Relaxed surfaces of KCa2Ni2Os4P6 (I4/mmm)

Miller indices refer to the conventional cell with roughly a = 4.0 Å, c = 31.4 Å. A slab's termination, or an adsorbate's site, needn't be the most stable one. Unless it was free, the lattice is the bulk crystal's, which may come from another functional.

A (001) slab (4 Ca, 2 K, 4 Ni, 8 Os and 12 P atoms), relaxed in r2SCAN:
30
Lattice="5.7012 0 0 0 5.7012 0 0 0 31.2496" pbc="T T F"
K 0 0 8.121
P 2.851 0 9.802
P 0 2.851 9.802
Os 1.431 1.431 10.981
Os 4.27 1.431 10.981
Os 1.431 4.27 10.981
Os 4.27 4.27 10.981
P 0 0 12.111
P 2.851 2.851 12.131
Ca 2.851 0 13.408
Ca 0 2.851 13.408
P 0 0 14.523
P 2.851 2.851 14.534
Ni 1.422 1.425 15.625
Ni 4.279 1.425 15.625
Ni 1.422 4.276 15.625
Ni 4.279 4.276 15.625
P 2.851 0 16.715
P 0 2.851 16.727
Ca 0 0 17.842
Ca 2.851 2.851 17.842
P 2.851 0 19.118
P 0 2.851 19.139
Os 1.431 1.42 20.269
Os 4.27 1.42 20.269
Os 1.431 4.282 20.269
Os 4.27 4.282 20.269
P 0 0 21.448
P 2.851 2.851 21.447
K 0 2.851 23.129

A (116) slab (10 Ca, 5 K, 10 Ni, 20 Os and 30 P atoms), relaxed in r2SCAN:
75
Lattice="5.7012 0 0 0 17.8689 0 0 0 27.515" pbc="T T F"
P 0 11.663 7.756
P 0 6.473 8.201
K 2.851 13.763 8.228
P 0 1.094 8.403
Ca 2.851 7.371 8.398
Os 1.555 10.227 8.569
Os 4.146 10.227 8.569
Ca 2.851 2.276 8.86
Os 1.478 17.35 9.057
Os 4.223 17.35 9.057
Ni 1.202 4.883 9.172
Ni 4.499 4.883 9.172
P 0 8.554 9.202
P 0 3.107 9.638
P 0 15.62 9.569
P 2.851 10.699 10.42
P 2.851 5.098 10.552
P 2.851 17.614 10.832
Os 1.416 8.928 11.016
Os 4.285 8.928 11.016
K 0 12.441 11.152
Ni 1.513 3.448 11.327
Ni 4.188 3.448 11.327
Ca 0 6.169 11.282
Ca 0 0.8 11.402
Os 1.418 15.887 11.43
Os 4.283 15.887 11.43
P 2.851 7.283 11.752
P 2.851 1.808 12.041
P 2.851 14.195 12.13
P 0 9.294 12.827
P 0 3.789 13.061
P 0 16.179 13.23
Ca 2.851 4.789 13.645
Os 1.43 7.597 13.561
Os 4.271 7.597 13.561
Ni 1.343 2.113 13.758
Ni 4.358 2.113 13.758
K 2.851 11.048 13.758
Ca 2.851 17.306 13.87
Os 1.43 14.498 13.954
Os 4.271 14.498 13.954
P 0 5.916 14.285
P 0 0.437 14.454
P 0 12.802 14.688
P 2.851 7.9 15.385
P 2.851 2.418 15.474
P 2.851 14.812 15.763
Ca 0 3.426 16.113
Os 1.418 6.208 16.085
Os 4.283 6.208 16.085
Ni 1.513 0.778 16.188
Ni 4.188 0.778 16.188
Ca 0 15.927 16.233
K 0 9.654 16.363
Os 1.416 13.167 16.499
Os 4.285 13.167 16.499
P 2.851 4.482 16.683
P 2.851 16.998 16.963
P 2.851 11.396 17.095
P 0 1.119 17.877
P 0 6.475 17.946
P 0 13.541 18.313
Ni 1.202 17.212 18.343
Ni 4.499 17.212 18.343
Os 1.478 4.745 18.458
Os 4.223 4.745 18.458
Ca 2.851 1.95 18.655
Os 1.555 11.868 18.946
Os 4.146 11.868 18.946
P 0 3.132 19.112
Ca 2.851 14.724 19.117
K 2.851 8.332 19.287
P 0 15.622 19.314
P 0 10.433 19.759

A (101) slab (6 Ca, 3 K, 6 Ni, 12 Os and 18 P atoms), relaxed in r2SCAN:
45
Lattice="4.0314 0 0 -2.0157 15.8186 0 0 0 27.0382" pbc="T T F"
P 2.016 2.059 7.657
Os 0 3.019 8.028
Ca 2.016 5.365 8.071
P 2.016 8.488 8.653
Ni 0 7.56 8.941
P 2.016 10.827 8.86
Os 0 11.901 9.095
K 2.016 15.335 9.249
Os 2.016 2.666 9.945
P 0 3.783 10.157
P 0 6.096 10.527
Ni 2.016 7.165 10.502
Ca 0 9.485 10.839
Os 2.016 11.834 11.007
P 0 12.967 11.103
P 2.016 1.197 11.783
Os 0 2.34 11.961
Ca 2.016 4.731 12.301
Ni 0 6.992 12.621
P 2.016 8.104 12.632
P 2.016 10.544 12.937
Os 0 11.677 13.058
K 2.016 14.791 13.519
Os 2.016 2.087 13.98
P 0 3.22 14.101
P 0 5.66 14.407
Ni 2.016 6.772 14.417
Ca 0 9.033 14.737
Os 2.016 11.424 15.077
P 0 12.566 15.255
P 2.016 0.797 15.935
Os 0 1.93 16.031
Ca 2.016 4.279 16.199
Ni 0 6.599 16.536
P 2.016 7.668 16.512
P 2.016 9.981 16.882
Os 0 11.098 17.093
K 2.016 14.247 17.79
Os 2.016 1.862 17.943
Ni 2.016 6.203 18.097
P 0 2.936 18.179
P 0 5.276 18.385
Ca 0 8.399 18.967
Os 2.016 10.745 19.01
P 0 11.705 19.381

A (105) slab (8 Ca, 4 K, 8 Ni, 16 Os and 24 P atoms), relaxed in r2SCAN:
60
Lattice="4.0314 0 0 -2.0157 18.6478 0 0 0 29.0639" pbc="T T F"
Os 2.016 2.875 7.902
Ca 0 10.708 8.233
P 0 3.825 8.43
P 2.016 0.772 8.752
Ni 0 7.74 9.134
P 2.016 8.649 9.24
K 2.016 16.493 9.347
Os 0 1.696 9.422
Os 2.016 12.624 9.463
P 0 13.593 9.724
P 0 5.668 9.827
Ni 2.016 6.631 10.276
P 2.016 10.637 10.579
Ca 2.016 3.658 10.77
Os 2.016 0.524 11.085
Os 0 11.635 11.146
P 0 1.468 11.723
Ca 0 8.505 11.68
Ni 0 5.488 12.118
P 0 17.079 12.123
P 2.016 6.445 12.62
K 2.016 14.286 12.741
Os 2.016 18.042 12.765
Os 2.016 10.558 12.886
P 0 3.482 13.1
P 0 11.539 13.488
Ni 2.016 4.433 13.691
P 2.016 8.517 13.994
Ca 2.016 1.426 14.096
Os 0 16.92 14.453
Os 0 9.481 14.611
Ca 0 6.328 14.968
P 2.016 17.885 15.07
Ni 0 3.321 15.373
P 0 14.862 15.576
P 2.016 4.272 15.964
Os 2.016 15.843 16.178
Os 2.016 8.36 16.299
K 2.016 12.115 16.323
P 0 1.309 16.444
Ni 2.016 2.266 16.946
P 0 9.322 16.941
P 2.016 6.286 17.341
Ca 0 17.897 17.384
Os 0 14.767 17.918
Os 0 7.23 17.979
Ca 0 4.095 18.294
P 2.016 15.764 18.485
Ni 0 1.123 18.788
P 2.016 2.086 19.237
P 0 12.809 19.34
Os 2.016 6.058 19.642
Os 2.016 13.778 19.601
K 2.016 9.909 19.717
P 2.016 17.752 19.824
Ni 2.016 0.014 19.93
P 0 6.982 20.311
P 2.016 3.928 20.634
Ca 0 15.694 20.831
Os 0 4.879 21.162

A (118) slab (10 Ca, 5 K, 10 Ni, 20 Os and 30 P atoms), relaxed in r2SCAN with the first 25 atoms held:
75
Lattice="5.7012 0 0 2.8506 19.3954 0 0 0 26.8444" pbc="T T F"
Ca 2.851 9.822 11.394
P 5.701 5.46 11.748
Os 4.276 12.62 11.666
Os 7.127 12.62 11.666
P 5.701 10.857 12.146
K 2.851 16.044 12.392
P 2.851 1.835 12.637
P 2.851 7.231 13.035
Os 1.425 0.072 13.118
Os 4.276 0.072 13.118
Ca 5.701 2.87 13.39
Ni 1.425 5.508 13.545
Ni 4.276 5.508 13.545
P 2.851 12.726 13.504
P 5.701 17.686 13.585
Ca 5.701 8.146 13.7
Os 4.276 10.944 13.972
Os 7.127 10.944 13.972
P 2.851 3.785 14.054
P 2.851 9.181 14.452
K 5.701 14.368 14.698
P 5.701 0.159 14.943
P 5.701 5.556 15.341
Os 4.276 17.792 15.424
Os 7.127 17.792 15.424
K 5.701 0.135 7.807
P 2.851 5.11 8.082
P 2.851 10.574 8.499
Os 1.373 3.443 8.574
Os 4.328 3.443 8.574
Ca 5.701 6.249 8.669
P 2.851 1.66 8.903
Ca 5.701 11.446 8.883
P 2.851 15.846 8.861
Ni 1.64 8.833 9.208
Ni 4.061 8.833 9.208
Os 4.413 14.283 9.435
Os 6.989 14.283 9.435
P 2.851 7.018 9.496
P 2.851 12.526 9.813
K 5.701 17.625 10.102
P 5.701 3.517 10.367
P 5.701 8.849 10.634
Os 1.439 1.745 10.791
Os 4.262 1.745 10.791
Ca 2.851 4.521 11.054
Ni 1.367 7.144 11.232
Ni 4.334 7.144 11.232
P 5.701 14.456 11.346
P 2.851 19.376 11.269
Ca 2.851 1.173 15.563
Ni 1.353 3.864 15.841
Ni 4.348 3.864 15.841
P 5.701 11.032 15.82
P 2.851 15.952 15.768
Ca 2.851 6.499 16.033
Os 1.434 9.258 16.289
Os 4.267 9.258 16.289
P 5.701 2.14 16.413
P 5.701 7.482 16.698
P 5.701 17.918 17.269
P 2.851 3.992 17.556
K 2.851 12.675 17.616
Os 4.146 16.175 17.669
Os 7.257 16.175 17.669
Ni 1.649 2.17 17.811
Ni 4.053 2.17 17.811
P 2.851 9.309 18.163
Ca 2.851 18.982 18.237
P 5.701 14.634 18.25
Ca 5.701 4.75 18.413
P 2.851 0.455 18.549
Os 1.369 7.54 18.492
Os 4.332 7.54 18.492
P 2.851 5.876 18.975

A (103) slab (6 Ca, 3 K, 6 Ni, 12 Os and 18 P atoms), relaxed in r2SCAN:
45
Lattice="4.0314 0 0 -2.0157 16.8146 0 0 0 28.3074" pbc="T T F"
Os 2.016 3.255 7.881
P 0 4.297 8.221
P 2.016 1.349 9.124
P 0 6.457 9.121
Os 0 2.383 9.6
Ni 2.016 7.131 9.815
Ca 0 9.495 10.104
K 2.016 15.354 10.35
Ca 2.016 4.519 10.556
Os 2.016 11.58 11.178
P 0 12.589 11.245
Ni 0 6.718 11.376
Os 2.016 1.524 11.463
P 0 2.578 11.902
P 2.016 7.649 11.906
P 2.016 9.881 12.674
P 0 4.863 12.795
Os 0 10.96 13.028
P 0 16.506 12.959
Ni 2.016 5.849 13.307
Os 0 0.774 13.355
Ca 0 7.992 14.109
Ca 2.016 3.024 14.199
K 2.016 13.915 14.154
Ni 0 5.167 15
Os 2.016 10.241 14.953
Os 2.016 0.056 15.279
P 0 11.324 15.349
P 2.016 6.153 15.513
P 0 1.134 15.633
P 0 3.366 16.401
P 2.016 8.437 16.405
Os 0 9.492 16.844
Ni 2.016 4.297 16.932
P 0 15.241 17.063
Os 2.016 16.25 17.13
Ca 0 6.496 17.751
K 2.016 12.476 17.957
Ca 2.016 1.52 18.203
Ni 0 3.884 18.492
Os 2.016 8.633 18.707
P 2.016 4.558 19.186
P 0 9.666 19.183
P 2.016 6.718 20.087
Os 0 7.76 20.427

A (104) slab (12 Ca, 6 K, 12 Ni, 24 Os and 36 P atoms), relaxed in r2SCAN with the first 34 atoms held:
90
Lattice="4.0314 0 0 0 35.2802 0 0 0 26.2539" pbc="T T F"
Ca 2.016 0.392 11.213
P 2.016 27.025 11.303
P 0 13.918 11.366
Ca 0 5.271 11.455
P 2.016 19.037 11.73
Os 2.016 14.955 11.899
Os 2.016 32.596 11.899
P 0 24.05 12.04
Ni 0 2.371 12.231
K 2.016 11.191 12.231
Ni 0 20.011 12.231
P 0 33.612 12.421
Os 2.016 7.426 12.562
Os 2.016 25.066 12.562
P 2.016 3.344 12.731
Ca 0 17.111 13.006
P 0 8.464 13.095
Ca 2.016 21.99 13.248
P 2.016 30.637 13.158
P 0 0.476 13.523
Os 0 14.034 13.692
Os 0 31.674 13.692
P 2.016 5.488 13.833
Ni 2.016 1.45 14.023
Ni 2.016 19.09 14.023
K 0 27.91 14.023
P 2.016 15.051 14.214
Os 0 6.505 14.355
Os 0 24.145 14.355
P 0 20.063 14.524
Ca 2.016 33.829 14.799
P 2.016 25.183 14.888
Ca 0 3.429 15.04
P 0 12.075 14.951
P 0 15.838 7.75
Ca 0 7.16 7.93
P 2.016 21.143 8.241
Os 2.016 16.65 8.355
P 0 25.975 8.424
Os 2.016 34.549 8.442
K 2.016 13.034 8.599
P 0 0.272 8.847
Ni 0 21.666 8.929
Os 2.016 9.198 8.993
Os 2.016 26.875 9.04
Ni 0 4.24 9.05
P 2.016 5.169 9.085
Ca 0 18.915 9.098
P 0 10.188 9.171
Ca 2.016 23.907 9.351
P 2.016 32.58 9.557
P 0 2.265 9.976
Os 0 15.863 10.1
Os 0 33.57 10.108
K 0 29.81 10.243
P 2.016 7.312 10.263
Ni 2.016 3.269 10.35
Ni 2.016 21.009 10.487
P 2.016 16.897 10.623
Os 0 8.355 10.745
Os 0 25.963 10.75
P 0 21.915 11.054
P 2.016 17.186 15.2
Os 2.016 13.138 15.504
Os 2.016 30.746 15.509
P 0 22.204 15.631
Ni 0 18.091 15.767
Ni 0 0.551 15.903
K 2.016 9.291 16.011
P 0 31.788 15.991
Os 2.016 5.531 16.146
Os 2.016 23.237 16.153
P 2.016 1.556 16.278
P 0 6.521 16.696
Ca 0 15.194 16.903
P 2.016 28.912 17.083
Os 0 12.226 17.214
Ca 2.016 20.186 17.156
P 0 33.931 17.169
Ni 2.016 34.861 17.203
Ni 2.016 17.435 17.324
Os 0 29.903 17.261
P 2.016 3.548 17.407
K 0 26.066 17.655
Os 0 4.551 17.812
P 2.016 13.126 17.83
Os 0 22.451 17.899
P 0 17.957 18.013
Ca 2.016 31.941 18.324
P 2.016 23.262 18.504
